Relaxed structures from a DFT study of interstitial O at the P core of the Lomer edge dislocation in GaP (F-43m)

They can include metastable forms and reference structures, such as a clean host or a free molecule. Learned potentials proposed many of the starting structures, and made any amorphous part.

The defect in the dipole's cell (Ga280OP280), relaxed in r2SCAN:
561
Lattice="19.1433 -19.3605 -1.9294 19.1434 19.3605 1.9258 0 0 15.4207" pbc="T T T"
Ga 19.21 -17.283 0.01
P 21.216 -15.907 0.001
P 17.459 -15.784 0.028
Ga 19.67 -11.754 0.003
Ga 23.498 -11.802 -0.001
Ga 15.908 -11.673 -0.001
Ga 12.147 -11.513 -0.004
P 25.494 -10.457 -0.002
P 21.603 -10.377 -0.001
P 10.209 -10.259 -0.002
P 14.077 -10.264 -0.002
P 17.82 -10.338 -0.001
Ga 8.294 -6.416 -0.001
Ga 12.117 -6.415 -0.002
Ga 15.868 -6.312 -0.002
Ga 19.587 -6.223 -0.002
Ga 23.444 -6.209 -0.002
Ga 27.364 -6.139 -0.003
Ga 31.306 -6.136 -0.003
P 10.205 -5.161 -0.001
P 6.459 -5.025 -0.001
P 13.953 -5.026 -0.001
P 17.653 -4.841 -0.002
P 21.462 -4.829 -0.002
P 25.346 -4.773 -0.003
P 33.334 -4.783 -0.003
P 29.327 -4.675 -0.003
Ga 9.002 -1.193 -0.001
Ga 11.42 -1.193 -0.001
Ga 5.345 -0.793 0
Ga 15.085 -0.792 -0.002
Ga 31.538 -0.781 -0.004
Ga 1.517 -0.707 0
Ga 18.934 -0.715 -0.002
Ga 22.807 -0.67 -0.002
Ga 36.008 -0.703 -0.004
Ga 26.743 -0.577 -0.003
P 18.792 -18.641 1.922
Ga 21.411 -14.544 1.931
P 23.417 -13.197 1.927
P 19.574 -13.109 1.939
P 15.83 -13.003 1.924
Ga 10.207 -8.968 1.925
Ga 14.066 -8.97 1.925
Ga 17.821 -8.998 1.927
Ga 21.6 -8.992 1.928
Ga 25.481 -9.029 1.926
P 8.273 -7.707 1.927
P 12.14 -7.706 1.926
P 15.944 -7.627 1.926
P 19.687 -7.591 1.926
P 23.53 -7.61 1.926
P 27.41 -7.571 1.927
Ga 10.206 -3.882 1.927
Ga 6.577 -3.718 1.927
Ga 13.836 -3.718 1.927
Ga 17.46 -3.484 1.926
Ga 21.276 -3.454 1.926
Ga 25.209 -3.375 1.925
Ga 33.461 -3.386 1.919
P 8.45 -2.429 1.926
P 11.962 -2.43 1.927
P 4.92 -2.129 1.926
P 15.492 -2.129 1.926
P 19.278 -2.065 1.925
P 23.132 -2.034 1.924
P 35.546 -2.034 1.92
P 27.134 -1.933 1.925
Ga 7.87 1.832 1.928
Ga 12.556 1.83 1.927
Ga 3.909 2.017 1.93
Ga 16.525 2.012 1.926
Ga 20.381 2.059 1.926
Ga 24.164 2.121 1.927
Ga 30.995 2.512 1.892
Ga 27.675 2.599 1.942
P 10.212 2.985 1.927
P 6.005 3.334 1.928
P 14.423 3.329 1.926
P 18.368 3.441 1.926
P 22.184 3.493 1.926
P 32.943 3.73 1.908
P 25.735 3.787 1.933
P 29.369 4.099 1.918
Ga 8.271 7.415 1.927
Ga 12.146 7.414 1.927
Ga 16.064 7.554 1.926
Ga 19.9 7.589 1.926
Ga 23.647 7.693 1.926
Ga 27.413 7.849 1.924
P 10.207 8.88 1.927
P 14.065 8.902 1.926
P 17.963 8.972 1.926
P 21.735 9.026 1.926
P 25.482 9.097 1.925
Ga 16.106 13.148 1.926
Ga 19.964 13.14 1.926
Ga 23.685 13.05 1.925
P 18.085 14.533 1.926
P 21.899 14.52 1.926
Ga 17.623 -14.459 1.958
Ga 29.301 -3.275 1.95
P 31.463 -2.015 1.979
Ga 34.671 2.224 1.972
Ga 35.868 -0.664 3.845
Ga 31.903 -0.576 3.845
P 34.055 0.801 3.827
Ga 33.036 5.069 3.834
Ga 29.356 5.354 3.843
P 27.422 6.563 3.849
P 31.287 6.563 3.848
P 20.273 17.3 3.849
Ga 19.171 -17.298 3.853
P 17.37 -15.861 3.852
P 21.187 -15.918 3.853
Ga 19.669 -11.753 3.864
Ga 23.496 -11.803 3.855
Ga 15.901 -11.674 3.851
Ga 12.147 -11.514 3.851
P 25.493 -10.458 3.854
P 21.602 -10.376 3.858
P 10.209 -10.26 3.853
P 14.074 -10.262 3.853
P 17.816 -10.339 3.853
Ga 8.295 -6.417 3.855
Ga 12.117 -6.416 3.854
Ga 15.868 -6.312 3.854
Ga 19.587 -6.223 3.854
Ga 23.445 -6.206 3.853
Ga 27.363 -6.144 3.862
Ga 31.317 -6.134 3.855
P 10.206 -5.161 3.854
P 6.46 -5.026 3.855
P 13.953 -5.026 3.854
P 17.653 -4.841 3.853
P 21.463 -4.829 3.853
P 25.349 -4.772 3.853
P 33.342 -4.775 3.854
P 29.327 -4.688 3.871
Ga 8.996 -1.191 3.854
Ga 11.417 -1.191 3.854
Ga 5.327 -0.792 3.854
Ga 15.087 -0.792 3.853
Ga 1.472 -0.712 3.852
Ga 18.941 -0.715 3.853
Ga 22.824 -0.67 3.852
Ga 26.772 -0.577 3.852
P 7.428 0.515 3.854
P 12.987 0.514 3.854
P 3.524 0.668 3.854
P 16.892 0.665 3.853
P 20.765 0.713 3.853
P 24.65 0.785 3.852
P 28.221 1.292 3.85
P 30.462 1.29 3.853
Ga 10.21 4.45 3.855
Ga 6.159 4.716 3.856
Ga 14.263 4.713 3.854
Ga 18.159 4.807 3.854
Ga 21.971 4.854 3.854
Ga 25.649 5.102 3.86
P 8.252 5.97 3.855
P 12.168 5.969 3.854
P 16.15 6.158 3.854
P 20.012 6.221 3.854
P 23.713 6.372 3.857
Ga 10.203 10.322 3.856
Ga 14.072 10.333 3.854
Ga 17.959 10.361 3.854
Ga 21.733 10.365 3.853
Ga 25.49 10.391 3.852
P 16.025 11.746 3.855
P 23.611 11.734 3.853
P 12.136 11.792 3.856
P 19.866 11.771 3.853
Ga 18.266 15.906 3.855
Ga 22.091 15.878 3.853
P 18.788 -18.645 5.781
Ga 21.398 -14.551 5.78
Ga 17.585 -14.506 5.78
P 23.407 -13.202 5.78
P 19.547 -13.134 5.78
P 15.835 -12.996 5.781
Ga 10.208 -8.97 5.782
Ga 14.064 -8.969 5.781
Ga 17.817 -8.999 5.781
Ga 21.603 -8.986 5.78
Ga 25.481 -9.029 5.783
P 8.274 -7.708 5.782
P 12.139 -7.706 5.781
P 15.943 -7.626 5.781
P 19.685 -7.592 5.781
P 23.533 -7.607 5.781
P 27.411 -7.574 5.786
Ga 10.206 -3.882 5.782
Ga 6.577 -3.717 5.782
Ga 13.836 -3.717 5.782
Ga 17.461 -3.484 5.781
Ga 21.281 -3.453 5.78
Ga 25.219 -3.373 5.78
Ga 33.481 -3.372 5.779
Ga 29.344 -3.229 5.78
P 8.45 -2.429 5.782
P 11.962 -2.429 5.782
P 4.919 -2.129 5.782
P 15.494 -2.129 5.781
P 19.281 -2.066 5.781
P 23.14 -2.033 5.78
P 35.558 -2.029 5.775
P 27.148 -1.929 5.78
P 31.552 -1.929 5.778
Ga 7.86 1.83 5.782
Ga 12.555 1.83 5.782
Ga 3.888 2.013 5.782
Ga 16.527 2.011 5.781
Ga 20.386 2.058 5.781
Ga 24.171 2.118 5.781
Ga 34.528 2.115 5.771
Ga 27.699 2.573 5.78
Ga 31.001 2.571 5.78
P 10.208 2.983 5.782
P 5.992 3.33 5.782
P 14.424 3.329 5.781
P 18.372 3.44 5.781
P 22.19 3.492 5.781
P 25.755 3.77 5.781
P 32.944 3.766 5.777
P 29.351 4.117 5.778
Ga 8.27 7.414 5.783
Ga 12.147 7.414 5.782
Ga 16.065 7.554 5.782
Ga 19.901 7.589 5.781
Ga 23.646 7.694 5.783
Ga 27.415 7.848 5.777
P 10.207 8.88 5.783
P 14.065 8.902 5.782
P 17.964 8.972 5.782
P 21.734 9.027 5.782
P 25.483 9.096 5.779
Ga 23.687 13.049 5.78
Ga 19.965 13.139 5.781
Ga 16.107 13.151 5.782
P 18.089 14.532 5.783
P 21.901 14.52 5.781
Ga 19.171 -17.297 7.708
P 17.37 -15.861 7.708
P 21.188 -15.918 7.707
Ga 19.669 -11.753 7.696
Ga 23.495 -11.805 7.705
Ga 15.901 -11.674 7.712
Ga 12.147 -11.515 7.712
P 25.491 -10.462 7.706
P 21.602 -10.377 7.702
P 10.209 -10.26 7.71
P 14.074 -10.262 7.709
P 17.816 -10.34 7.708
Ga 8.295 -6.417 7.709
Ga 12.117 -6.416 7.709
Ga 15.869 -6.311 7.709
Ga 19.589 -6.222 7.707
Ga 23.449 -6.205 7.708
Ga 27.375 -6.13 7.707
Ga 31.323 -6.127 7.707
P 10.206 -5.161 7.709
P 6.46 -5.026 7.709
P 13.953 -5.025 7.709
P 17.654 -4.841 7.708
P 21.465 -4.828 7.708
P 25.354 -4.77 7.708
P 33.347 -4.771 7.707
P 29.348 -4.659 7.707
Ga 8.996 -1.19 7.709
Ga 11.417 -1.19 7.709
Ga 5.325 -0.791 7.71
Ga 15.088 -0.792 7.709
Ga 1.469 -0.712 7.71
Ga 18.943 -0.715 7.708
Ga 22.827 -0.671 7.708
Ga 35.871 -0.669 7.707
Ga 26.778 -0.577 7.708
Ga 31.923 -0.577 7.707
P 7.426 0.514 7.709
P 12.987 0.514 7.709
P 3.521 0.666 7.71
P 16.893 0.665 7.708
P 20.767 0.712 7.708
P 24.653 0.784 7.708
P 34.048 0.787 7.707
P 28.229 1.291 7.708
P 30.47 1.29 7.708
Ga 10.208 4.449 7.709
Ga 6.152 4.713 7.709
Ga 14.263 4.712 7.709
Ga 18.161 4.807 7.708
Ga 21.973 4.853 7.708
Ga 25.658 5.092 7.708
Ga 33.044 5.088 7.707
Ga 29.351 5.363 7.707
P 8.248 5.968 7.709
P 12.167 5.968 7.709
P 16.151 6.157 7.709
P 20.013 6.221 7.708
P 23.72 6.366 7.708
P 27.418 6.569 7.708
P 31.284 6.567 7.707
Ga 10.206 10.323 7.711
Ga 14.074 10.333 7.71
Ga 17.96 10.362 7.709
Ga 21.732 10.367 7.708
Ga 25.492 10.389 7.708
P 16.027 11.747 7.71
P 23.612 11.733 7.708
P 12.14 11.793 7.712
P 19.866 11.772 7.709
Ga 18.273 15.911 7.708
Ga 22.093 15.878 7.708
P 20.274 17.298 7.707
P 18.792 -18.641 9.639
Ga 17.624 -14.458 9.603
Ga 21.411 -14.545 9.629
P 23.416 -13.198 9.633
P 19.574 -13.109 9.621
P 15.83 -13.003 9.638
Ga 10.208 -8.968 9.637
Ga 14.066 -8.97 9.637
Ga 17.821 -8.998 9.635
Ga 21.6 -8.992 9.632
Ga 25.48 -9.031 9.631
P 8.274 -7.707 9.637
P 12.14 -7.706 9.637
P 15.945 -7.627 9.636
P 19.687 -7.591 9.635
P 23.531 -7.61 9.633
P 27.411 -7.575 9.628
Ga 10.206 -3.882 9.637
Ga 6.577 -3.717 9.637
Ga 13.836 -3.717 9.636
Ga 17.462 -3.484 9.636
Ga 21.281 -3.453 9.635
Ga 25.219 -3.373 9.636
Ga 33.481 -3.372 9.635
Ga 29.344 -3.229 9.635
P 8.45 -2.429 9.636
P 11.962 -2.429 9.637
P 4.919 -2.129 9.637
P 15.494 -2.129 9.636
P 19.281 -2.066 9.636
P 23.14 -2.033 9.636
P 35.558 -2.029 9.638
P 27.148 -1.929 9.636
P 31.551 -1.93 9.637
Ga 7.86 1.83 9.637
Ga 12.555 1.83 9.636
Ga 3.888 2.013 9.637
Ga 16.528 2.011 9.636
Ga 20.386 2.058 9.636
Ga 24.171 2.118 9.636
Ga 34.528 2.116 9.642
Ga 27.699 2.573 9.635
Ga 31.001 2.571 9.635
P 10.208 2.983 9.636
P 5.992 3.33 9.637
P 14.424 3.329 9.636
P 18.372 3.44 9.636
P 22.19 3.492 9.636
P 25.755 3.77 9.635
P 32.944 3.766 9.637
P 29.351 4.117 9.637
Ga 8.27 7.413 9.636
Ga 12.147 7.413 9.636
Ga 16.065 7.554 9.636
Ga 19.901 7.589 9.636
Ga 23.646 7.694 9.632
Ga 27.415 7.848 9.638
P 10.208 8.878 9.636
P 14.066 8.901 9.636
P 17.964 8.972 9.636
P 21.735 9.026 9.634
P 25.483 9.096 9.636
Ga 23.687 13.05 9.635
Ga 19.965 13.141 9.636
Ga 16.109 13.153 9.637
P 18.089 14.536 9.636
P 21.901 14.52 9.636
P 17.46 -15.782 11.532
P 29.326 -4.689 11.544
Ga 19.21 -17.283 11.552
P 21.216 -15.907 11.56
Ga 19.67 -11.754 11.558
Ga 23.498 -11.802 11.561
Ga 15.908 -11.673 11.563
Ga 12.147 -11.513 11.567
P 25.494 -10.458 11.561
P 21.603 -10.377 11.561
P 10.209 -10.259 11.565
P 14.077 -10.264 11.564
P 17.82 -10.338 11.563
Ga 8.295 -6.417 11.564
Ga 12.118 -6.416 11.564
Ga 15.869 -6.312 11.563
Ga 19.588 -6.223 11.563
Ga 23.445 -6.208 11.562
Ga 27.362 -6.145 11.553
Ga 31.316 -6.134 11.56
P 10.206 -5.161 11.564
P 6.459 -5.026 11.564
P 13.953 -5.026 11.564
P 17.654 -4.842 11.563
P 21.463 -4.829 11.563
P 25.348 -4.774 11.561
P 33.342 -4.775 11.561
Ga 8.996 -1.191 11.564
Ga 11.417 -1.191 11.565
Ga 5.327 -0.792 11.565
Ga 15.087 -0.792 11.564
Ga 1.472 -0.712 11.567
Ga 18.941 -0.715 11.564
Ga 22.824 -0.671 11.564
Ga 35.868 -0.664 11.569
Ga 26.772 -0.578 11.564
Ga 31.903 -0.576 11.57
P 7.428 0.515 11.565
P 12.987 0.514 11.564
P 3.524 0.668 11.566
P 16.892 0.665 11.563
P 20.765 0.713 11.563
P 24.65 0.785 11.564
P 34.055 0.801 11.587
P 28.221 1.292 11.565
P 30.462 1.29 11.562
Ga 10.21 4.45 11.563
Ga 6.159 4.715 11.563
Ga 14.264 4.712 11.564
Ga 18.159 4.807 11.563
Ga 21.971 4.854 11.563
Ga 25.649 5.102 11.555
Ga 33.036 5.069 11.58
Ga 29.356 5.354 11.572
P 8.252 5.969 11.563
P 12.168 5.968 11.564
P 16.151 6.158 11.564
P 20.012 6.221 11.563
P 23.714 6.372 11.559
P 27.423 6.563 11.566
P 31.287 6.563 11.566
Ga 10.206 10.322 11.563
Ga 14.074 10.333 11.563
Ga 17.96 10.362 11.564
Ga 21.733 10.365 11.562
Ga 25.49 10.391 11.563
P 16.027 11.747 11.563
P 23.611 11.734 11.563
P 12.139 11.792 11.562
P 19.867 11.771 11.563
Ga 18.273 15.911 11.564
Ga 22.093 15.878 11.564
P 20.274 17.298 11.565
P 31.461 -2.016 13.435
Ga 34.673 2.225 13.439
P 18.86 -18.619 13.491
Ga 17.623 -14.461 13.491
Ga 21.415 -14.543 13.49
P 23.42 -13.196 13.49
P 19.575 -13.111 13.491
P 15.836 -12.998 13.491
Ga 10.207 -8.967 13.492
Ga 14.067 -8.97 13.491
Ga 17.821 -8.998 13.491
Ga 21.6 -8.992 13.49
Ga 25.481 -9.029 13.489
P 8.273 -7.707 13.492
P 12.14 -7.706 13.492
P 15.945 -7.627 13.491
P 19.687 -7.591 13.491
P 23.531 -7.61 13.49
P 27.41 -7.571 13.488
Ga 10.206 -3.882 13.492
Ga 6.577 -3.718 13.492
Ga 13.836 -3.718 13.491
Ga 17.46 -3.485 13.491
Ga 21.276 -3.454 13.49
Ga 25.209 -3.376 13.49
Ga 33.46 -3.386 13.496
Ga 29.301 -3.275 13.464
P 8.45 -2.428 13.492
P 11.963 -2.43 13.491
P 4.92 -2.129 13.494
P 15.493 -2.129 13.491
P 19.278 -2.066 13.491
P 23.133 -2.034 13.491
P 35.546 -2.035 13.494
P 27.134 -1.933 13.49
Ga 7.87 1.832 13.491
Ga 12.556 1.83 13.492
Ga 3.909 2.017 13.49
Ga 16.525 2.012 13.491
Ga 20.381 2.06 13.49
Ga 24.165 2.121 13.49
Ga 30.996 2.511 13.524
Ga 27.676 2.599 13.473
P 10.212 2.985 13.491
P 6.005 3.333 13.491
P 14.423 3.329 13.492
P 18.369 3.441 13.491
P 22.184 3.494 13.491
P 32.943 3.729 13.507
P 25.736 3.787 13.482
P 29.37 4.098 13.497
Ga 8.271 7.414 13.491
Ga 12.147 7.414 13.491
Ga 16.065 7.554 13.491
Ga 19.901 7.589 13.491
Ga 23.647 7.693 13.49
Ga 27.413 7.849 13.491
P 10.208 8.88 13.491
P 14.066 8.902 13.491
P 17.964 8.972 13.491
P 21.735 9.026 13.49
P 25.482 9.097 13.491
Ga 23.686 13.05 13.491
Ga 19.965 13.139 13.491
Ga 16.107 13.15 13.491
P 18.089 14.532 13.489
P 21.9 14.52 13.491
O 32.988 0.397 15.408
P 7.439 0.517 15.42
P 12.986 0.514 15.419
P 3.553 0.672 15.42
P 16.888 0.666 15.419
P 20.755 0.714 15.418
P 24.627 0.784 15.419
P 34.462 0.979 15.415
P 30.316 1.227 15.418
P 28.116 1.332 15.418
Ga 10.211 4.45 15.42
Ga 6.161 4.716 15.42
Ga 14.263 4.713 15.419
Ga 18.159 4.808 15.419
Ga 21.971 4.854 15.419
Ga 25.652 5.099 15.418
Ga 33.047 5.076 15.417
Ga 29.352 5.356 15.418
P 8.254 5.971 15.419
P 12.168 5.969 15.419
P 16.15 6.158 15.419
P 20.011 6.222 15.419
P 23.715 6.37 15.418
P 27.421 6.565 15.418
P 31.288 6.56 15.417
Ga 10.203 10.322 15.418
Ga 14.072 10.333 15.419
Ga 17.959 10.361 15.419
Ga 21.733 10.365 15.418
Ga 25.49 10.391 15.418
P 16.025 11.746 15.419
P 23.611 11.734 15.418
P 12.136 11.791 15.418
P 19.866 11.771 15.419
Ga 18.265 15.906 15.417
Ga 22.091 15.878 15.419
P 20.272 17.3 15.423
